Relaxed structures: Fm-3m Al(111) on Fm-3m Ba2MgWO6(111)

8 cells of Al(111) on 2 of Ba2MgWO6(111), with [10-1] along [1-10]; the film is strained by +1.5% and +1.5% in the plane and −1.0% along its normal. The learned potential PET-MAD placed the film on the substrate, for up to three pairs of terminations. DFT then relaxed up to 6 Å on each side of the interface, with the rest of the substrate held and the rest of the film rigid, and the same atoms of each slab alone.

The interface (48 Al, 16 Ba, 8 Mg, 48 O and 8 W atoms), relaxed in r2SCAN+rVV10:
128
Lattice="-2.8552 4.9454 0 -8.5656 -4.9454 0 0 0 44.8" pbc="T T F"
Mg -2.86 -1.651 6.709
O -2.859 0.101 7.271
O -7.217 2.425 7.329
O -4.197 2.421 7.277
Ba -11.287 0.075 7.355
O -1.51 2.428 7.428
O -7.057 -2.514 7.487
Ba -5.851 -0.082 7.476
O -8.562 0.088 7.489
W -2.816 1.67 8.441
W -5.747 -3.318 8.49
O -5.668 -1.701 9.636
Ba -8.557 -1.644 9.634
O -4.236 0.848 9.554
O -1.504 0.822 9.571
O -7.161 0.884 9.635
O -2.892 3.225 9.575
O -9.939 0.855 9.653
Ba -5.729 3.285 9.792
Mg -8.564 -4.945 10.842
Mg -5.711 0 10.829
Ba -5.71 -3.297 12.016
Ba -2.855 1.649 12.016
O -8.566 -3.224 12.067
O -9.93 -0.86 12.067
O -7.201 -0.86 12.067
O -4.22 -0.86 12.067
O -1.49 -0.861 12.067
O -5.71 1.721 12.067
W -8.566 -1.648 13.181
W -2.855 -1.648 13.181
O -9.93 -2.436 14.296
O -7.201 -2.436 14.296
O -4.22 -2.436 14.296
O -8.566 -0.072 14.296
O -2.855 -0.072 14.296
Ba -5.71 0 14.347
Ba 0 0 14.347
O -4.346 2.509 14.296
Mg -5.71 -3.297 15.513
Mg -2.855 1.649 15.513
O -7.201 -4.157 16.73
Ba -8.566 -1.648 16.678
O -5.71 -1.576 16.73
Ba -2.855 -1.648 16.678
O -7.075 0.788 16.73
O -4.346 0.788 16.73
O -1.365 0.788 16.73
O -2.855 3.369 16.73
W -5.71 0 17.844
W 0 0 17.844
O -8.566 -3.369 18.958
Ba -5.71 -3.297 19.009
O -10.056 -0.788 18.958
O -7.075 -0.788 18.958
O -4.346 -0.788 18.958
O -1.365 -0.788 18.958
O -5.71 1.576 18.958
Ba -2.855 1.649 19.009
Mg -8.578 -1.658 20.174
Mg -5.693 3.305 20.16
Ba -5.717 -0.006 21.258
O -7.193 2.433 21.329
O -7.106 -2.558 21.404
Ba -11.408 0.005 21.425
O -8.623 0.063 21.407
O -2.788 0.072 21.42
O -4.186 2.485 21.411
O -1.476 2.436 21.49
W -8.521 1.672 22.508
W -2.889 1.629 22.552
O -5.662 -1.659 23.485
O -4.298 0.817 23.492
O -7.128 0.859 23.492
Ba -8.542 -1.636 23.554
Ba -5.719 3.279 23.57
O -6.941 -4 23.829
O -1.615 0.883 23.837
O -2.92 3.156 23.798
Mg -5.708 -0.009 24.573
Al -7.119 -4.084 25.674
Al -1.483 0.836 25.702
Al -2.899 3.351 25.651
Al -6.063 -1.682 26.817
Al -8.884 -1.646 26.803
Al -7.372 0.93 26.773
Al -4.313 1.208 26.78
Al -3.062 -1.338 26.85
Al -0.35 0.185 28.901
Al -7.492 -2.344 29.045
Al -4.597 -2.318 29.024
Al -8.95 0.168 28.96
Al -6.007 0.159 28.998
Al -3.15 0.211 29.038
Al -1.812 2.643 28.956
Al -4.585 2.688 29.034
Al -8.891 -3.124 31.302
Al -6.036 -3.124 31.302
Al -10.319 -0.651 31.302
Al -7.463 -0.651 31.302
Al -4.608 -0.651 31.302
Al -1.753 -0.651 31.302
Al -6.036 1.821 31.302
Al -3.18 1.821 31.302
Al -7.463 -3.948 33.575
Al -8.891 -1.476 33.575
Al -6.036 -1.476 33.575
Al -3.181 -1.476 33.575
Al -7.463 0.997 33.575
Al -4.608 0.997 33.575
Al -1.753 0.997 33.575
Al -3.18 3.47 33.575
Al -7.464 -2.302 35.845
Al -4.609 -2.302 35.845
Al -8.892 0.171 35.845
Al -6.036 0.171 35.845
Al -3.181 0.171 35.845
Al -0.326 0.171 35.845
Al -4.609 2.643 35.845
Al -1.754 2.643 35.845
Al -8.894 -3.123 38.143
Al -6.039 -3.123 38.143
Al -10.322 -0.651 38.143
Al -7.466 -0.651 38.143
Al -4.611 -0.651 38.143
Al -1.756 -0.651 38.143
Al -6.039 1.822 38.143
Al -3.183 1.822 38.143

The slab of Fm-3m Ba2MgWO6(111) alone (16 Ba, 8 Mg, 48 O and 8 W atoms), relaxed in r2SCAN+rVV10:
80
Lattice="-2.8552 4.9454 0 -8.5656 -4.9454 0 0 0 30.72" pbc="T T F"
Mg -2.86 -1.651 6.557
O -2.859 0.101 7.12
O -4.197 2.421 7.125
Ba -11.287 0.075 7.203
O -7.217 2.425 7.177
O -7.057 -2.514 7.336
Ba -5.851 -0.082 7.324
O -8.562 0.088 7.337
O -1.51 2.428 7.277
W -5.747 -3.318 8.339
W -2.816 1.67 8.289
O -4.236 0.848 9.402
O -1.504 0.822 9.419
O -2.892 3.225 9.424
O -5.668 -1.701 9.484
Ba -8.557 -1.644 9.482
O -9.939 0.855 9.501
O -7.161 0.884 9.483
Ba -5.729 3.285 9.64
Mg -8.564 -4.945 10.691
Mg -5.711 0 10.678
Ba -5.71 -3.297 11.864
O -8.566 -3.224 11.915
O -9.93 -0.86 11.915
O -7.201 -0.86 11.915
O -4.22 -0.86 11.915
O -1.49 -0.861 11.915
Ba -2.855 1.649 11.864
O -5.71 1.721 11.915
W -8.566 -1.648 13.03
W -2.855 -1.648 13.03
O -9.93 -2.436 14.144
O -7.201 -2.436 14.144
O -4.22 -2.436 14.144
O -8.566 -0.072 14.144
O -2.855 -0.072 14.144
O -4.346 2.509 14.144
Ba -5.71 0 14.195
Ba 0 0 14.195
Mg -5.71 -3.297 15.361
Mg -2.855 1.649 15.361
Ba -8.566 -1.648 16.527
Ba -2.855 -1.648 16.527
O -7.201 -4.157 16.578
O -5.71 -1.576 16.578
O -7.075 0.788 16.578
O -4.346 0.788 16.578
O -1.365 0.788 16.578
O -2.855 3.369 16.578
W -5.71 0 17.692
W 0 0 17.692
O -8.566 -3.369 18.807
O -10.056 -0.788 18.807
O -7.075 -0.788 18.807
O -4.346 -0.788 18.807
O -1.365 -0.788 18.807
O -5.71 1.576 18.807
Ba -5.71 -3.297 18.858
Ba -2.855 1.649 18.858
Mg -8.567 -1.649 20.028
Mg -2.855 -1.648 20.042
Ba -5.691 0.012 21.094
Ba -0.007 -0.004 21.233
O -2.896 0.052 21.236
O -4.258 2.412 21.236
O -1.478 2.443 21.222
O -7.059 -2.473 21.299
O -4.33 -2.5 21.319
O -8.528 0.069 21.298
W -5.75 -3.32 22.434
W -2.817 1.671 22.391
O -7.062 -4.076 23.44
Ba -2.725 -1.573 23.386
O -1.512 0.862 23.393
O -2.864 3.205 23.393
Ba -8.683 -1.717 23.506
O -4.214 0.864 23.538
O -5.713 -1.744 23.596
O -7.223 0.865 23.594
Mg -5.708 0.001 24.189

The strained slab of Fm-3m Al(111) alone (48 Al atoms), relaxed in r2SCAN+rVV10:
48
Lattice="-2.8552 4.9454 0 -8.5656 -4.9454 0 0 0 25.6" pbc="T T F"
Al -7.446 -3.953 7.095
Al -8.874 -1.48 7.095
Al -6.018 -1.48 7.095
Al -3.163 -1.48 7.095
Al -7.446 0.993 7.095
Al -4.591 0.993 7.095
Al -1.736 0.993 7.095
Al -3.163 3.465 7.095
Al -7.444 -2.307 9.393
Al -4.589 -2.307 9.393
Al -8.872 0.166 9.393
Al -6.017 0.166 9.393
Al -3.162 0.166 9.393
Al -0.306 0.166 9.393
Al -4.589 2.639 9.393
Al -1.734 2.639 9.393
Al -8.874 -3.131 11.663
Al -6.019 -3.131 11.663
Al -10.302 -0.658 11.663
Al -7.447 -0.658 11.663
Al -4.591 -0.658 11.663
Al -1.736 -0.658 11.663
Al -6.019 1.815 11.663
Al -3.164 1.815 11.663
Al -7.447 -3.955 13.937
Al -8.874 -1.482 13.937
Al -6.019 -1.482 13.937
Al -3.164 -1.482 13.937
Al -7.447 0.99 13.937
Al -4.591 0.99 13.937
Al -1.736 0.99 13.937
Al -3.164 3.463 13.937
Al -7.447 -2.309 16.207
Al -4.592 -2.309 16.207
Al -8.875 0.164 16.207
Al -6.02 0.164 16.207
Al -3.165 0.164 16.207
Al -0.309 0.164 16.207
Al -4.592 2.636 16.207
Al -1.737 2.636 16.207
Al -8.877 -3.13 18.505
Al -6.022 -3.13 18.505
Al -10.305 -0.657 18.505
Al -7.45 -0.657 18.505
Al -4.595 -0.657 18.505
Al -1.739 -0.657 18.505
Al -6.022 1.815 18.505
Al -3.167 1.815 18.505
